Relaxed structures from a DFT study of the fcc Ir(111) / 3.5 O atoms per nm² / fcc Ir(111) junction

They can include metastable forms and reference structures, such as a clean host or a free molecule. Learned potentials proposed many of the starting structures, and made any amorphous part.

One of the parted halves (Ir44O2), relaxed in r2SCAN with the first 18 atoms held:
46
Lattice="8.1564 0 0 -4.0782 7.0637 0 0 0 34" pbc="T T F"
Ir 0 1.57 6.5
Ir 2.719 1.57 6.5
Ir 5.438 1.57 6.5
Ir -1.359 3.924 6.5
Ir 1.359 3.924 6.5
Ir 4.078 3.924 6.5
Ir -2.719 6.279 6.5
Ir 0 6.279 6.5
Ir 2.719 6.279 6.5
Ir 1.359 0.785 8.72
Ir 4.078 0.785 8.72
Ir 6.797 0.785 8.72
Ir 0 3.139 8.72
Ir 2.719 3.139 8.72
Ir 5.438 3.139 8.72
Ir -1.359 5.494 8.72
Ir 1.359 5.494 8.72
Ir 4.078 5.494 8.72
Ir 2.714 0.001 10.922
Ir 5.433 0.004 10.928
Ir -1.355 2.35 10.894
Ir 1.364 2.356 10.938
Ir 4.086 2.357 10.923
Ir -0.009 4.71 10.929
Ir 2.718 4.708 10.926
Ir 5.44 4.699 10.922
Ir 4.075 7.058 10.939
Ir 0.01 1.564 13.113
Ir 4.073 3.925 13.093
Ir -0.026 6.292 13.12
Ir 2.697 1.543 13.173
Ir 5.424 1.565 13.158
Ir -1.365 3.934 13.159
Ir 1.331 3.895 13.151
Ir -2.71 6.309 13.172
Ir 2.728 6.319 13.152
Ir 2.732 3.216 15.275
Ir 5.375 3.171 15.278
Ir 4.013 5.433 15.276
Ir 1.396 5.47 15.291
Ir 6.735 0.754 15.356
Ir 4.099 0.862 15.388
Ir -0.01 3.205 15.355
Ir -1.425 5.431 15.384
O -1.327 7.038 16.392
O -0.164 1.662 16.474

One of the parted halves (Ir45), relaxed in r2SCAN with the first 18 atoms held:
45
Lattice="8.1564 0 0 -4.0782 7.0637 0 0 0 34" pbc="T T F"
Ir -0.005 0.041 24.338
Ir 2.714 0.041 24.338
Ir 5.432 0.041 24.338
Ir -1.365 2.395 24.338
Ir 1.354 2.395 24.338
Ir 4.073 2.395 24.338
Ir -2.724 4.75 24.338
Ir -0.005 4.75 24.338
Ir 2.713 4.75 24.338
Ir -0.005 1.61 26.558
Ir 2.714 1.61 26.558
Ir 5.432 1.61 26.558
Ir -1.365 3.965 26.558
Ir 1.354 3.965 26.558
Ir 4.073 3.965 26.558
Ir -2.724 6.32 26.558
Ir -0.005 6.32 26.558
Ir 2.713 6.32 26.558
Ir 0.008 0.048 17.741
Ir 2.727 0.049 17.742
Ir 5.445 0.048 17.741
Ir -1.352 2.403 17.742
Ir 1.367 2.403 17.742
Ir 4.086 2.403 17.742
Ir -2.711 4.758 17.742
Ir 0.007 4.758 17.741
Ir 2.726 4.758 17.742
Ir 0.003 1.615 19.912
Ir 2.722 1.616 19.913
Ir 5.44 1.616 19.913
Ir -1.356 3.97 19.913
Ir 1.362 3.97 19.913
Ir 4.081 3.97 19.912
Ir -2.716 6.325 19.913
Ir 0.003 6.324 19.913
Ir 2.722 6.325 19.913
Ir 1.359 0.829 22.13
Ir 4.077 0.828 22.13
Ir 6.795 0.828 22.13
Ir -0.001 3.183 22.13
Ir 2.718 3.183 22.13
Ir 5.437 3.183 22.13
Ir -1.36 5.537 22.13
Ir 1.359 5.538 22.13
Ir 4.077 5.537 22.13
